Relaxed crystal structures

RhMoF6 (R-3), relaxed in r2SCAN+U:
{"group": "R-3", "cell": {"a": 5.02, "c": 14.046}, "sites": [["Mo", "3a", 0, 0, 0], ["Rh", "3b", 0, 0, 0.5], ["F", "18f", 0.014, 0.3424, 0.0846]]}

AgMoF8 (P4/n), relaxed in r2SCAN+U:
{"group": "P4/n", "origin": 1, "cell": {"a": 7.17, "c": 5.11}, "sites": [["Ag", "2a", 0, 0, 0], ["Mo", "2c", 0, 0.5, 0.2133], ["F", "8g", 0.0705, 0.2843, -0.0273], ["F", "8g", 0.2113, 0.4142, 0.3865]]}

Rb2MoTeF5 (P1), relaxed in r2SCAN+U:
{"group": "P1", "cell": {"a": 6.441, "b": 6.457, "c": 10.532, "alpha": 92, "beta": 107.31, "gamma": 90.04}, "sites": [["Rb", "1a", 0, 0, 0], ["Rb", "1a", 0.1254, 0.5181, 0.2673], ["Rb", "1a", 0.631, 0.0077, 0.2639], ["Rb", "1a", 0.7682, 0.5269, 0.557], ["Mo", "1a", 0.2345, 0.0268, 0.4829], ["Mo", "1a", 0.5354, 0.5005, 0.0776], ["Te", "1a", 0.3831, 0.0518, 0.7639], ["Te", "1a", 0.3933, 0.4708, 0.8037], ["F", "1a", 0.0167, 0.2383, 0.4731], ["F", "1a", 0.0216, 0.813, 0.482], ["F", "1a", 0.1274, 0.0032, 0.2833], ["F", "1a", 0.3205, 0.7212, 0.0921], ["F", "1a", 0.3254, 0.2831, 0.1002], ["F", "1a", 0.4385, 0.238, 0.4657], ["F", "1a", 0.4441, 0.8141, 0.4749], ["F", "1a", 0.6409, 0.5231, 0.2785], ["F", "1a", 0.7625, 0.7207, 0.0866], ["F", "1a", 0.7658, 0.283, 0.0939]]}

AgMoF6 (P42/mcm), relaxed in r2SCAN+U:
{"group": "P4_2/mcm", "cell": {"a": 5.031, "c": 9.059}, "sites": [["Ag", "2b", 0, 0, 0.25], ["Mo", "2c", 0.5, 0.5, 0], ["F", "4i", 0.2305, 0.2305, 0], ["F", "8o", 0.3072, 0.3072, 0.642]]}

RbMoTeF5 (P-1), relaxed in r2SCAN+U:
{"group": "P-1", "cell": {"a": 5.042, "b": 6.045, "c": 10.222, "alpha": 93.58, "beta": 97.14, "gamma": 91.99}, "sites": [["Rb", "2i", 0.2005, 0.2723, 0.0902], ["Mo", "2i", 0.4091, 0.2198, 0.7456], ["Te", "2i", 0.0733, 0.2114, 0.5064], ["F", "2i", 0.1583, 0.044, 0.8276], ["F", "2i", 0.2546, 0.4811, 0.8181], ["F", "2i", 0.3307, 0.5952, 0.3256], ["F", "2i", 0.3483, 0.7695, 0.0844], ["F", "2i", 0.4346, 0.0506, 0.3109]]}
